Relaxed structures from a DFT study of a free-standing 1.81 nm thick (111) film of Ta (Im-3m); 19 atomic layers

They can include metastable forms, forms that only their symmetry keeps from distorting, and reference structures, such as a clean host or a free molecule. Many lattices were held, and may come from another functional.

A film (19 Ta atoms), relaxed in PBEsol:
19
Lattice="4.6793 0 0 2.3396 4.0524 0 0 0 32.2" pbc="T T F"
Ta 0 0 7.947
Ta 4.679 2.702 8.667
Ta 2.34 1.351 9.425
Ta 0 0 10.524
Ta 4.679 2.702 11.41
Ta 2.34 1.351 12.302
Ta 0 0 13.296
Ta 4.679 2.702 14.217
Ta 2.34 1.351 15.136
Ta 0 0 16.1
Ta 4.679 2.702 17.064
Ta 2.34 1.351 17.983
Ta 0 0 18.904
Ta 4.679 2.702 19.898
Ta 2.34 1.351 20.79
Ta 0 0 21.676
Ta 4.679 2.702 22.775
Ta 2.34 1.351 23.533
Ta 0 0 24.253

A film (19 Ta atoms), relaxed in r2SCAN:
19
Lattice="4.6793 0 0 2.3396 4.0524 0 0 0 32.2" pbc="T T F"
Ta 0 0 7.819
Ta 4.679 2.702 8.548
Ta 2.34 1.351 9.315
Ta 0 0 10.435
Ta 4.679 2.702 11.327
Ta 2.34 1.351 12.25
Ta 0 0 13.254
Ta 4.679 2.702 14.18
Ta 2.34 1.351 15.134
Ta 0 0 16.1
Ta 4.679 2.702 17.066
Ta 2.34 1.351 18.02
Ta 0 0 18.946
Ta 4.679 2.702 19.95
Ta 2.34 1.351 20.873
Ta 0 0 21.765
Ta 4.679 2.702 22.885
Ta 2.34 1.351 23.652
Ta 0 0 24.381

A film (19 Ta atoms, net moment 2.3 μB), relaxed in r2SCAN:
19
Lattice="4.6793 0 0 2.3396 4.0524 0 0 0 32.2" pbc="T T F"
Ta 0 0 7.801
Ta 4.679 2.702 8.549
Ta 2.34 1.351 9.329
Ta 0 0 10.425
Ta 4.679 2.702 11.335
Ta 2.34 1.351 12.256
Ta 0 0 13.259
Ta 4.679 2.702 14.181
Ta 2.34 1.351 15.128
Ta 0 0 16.1
Ta 4.679 2.702 17.072
Ta 2.34 1.351 18.019
Ta 0 0 18.941
Ta 4.679 2.702 19.944
Ta 2.34 1.351 20.865
Ta 0 0 21.775
Ta 4.679 2.702 22.871
Ta 2.34 1.351 23.651
Ta 0 0 24.399
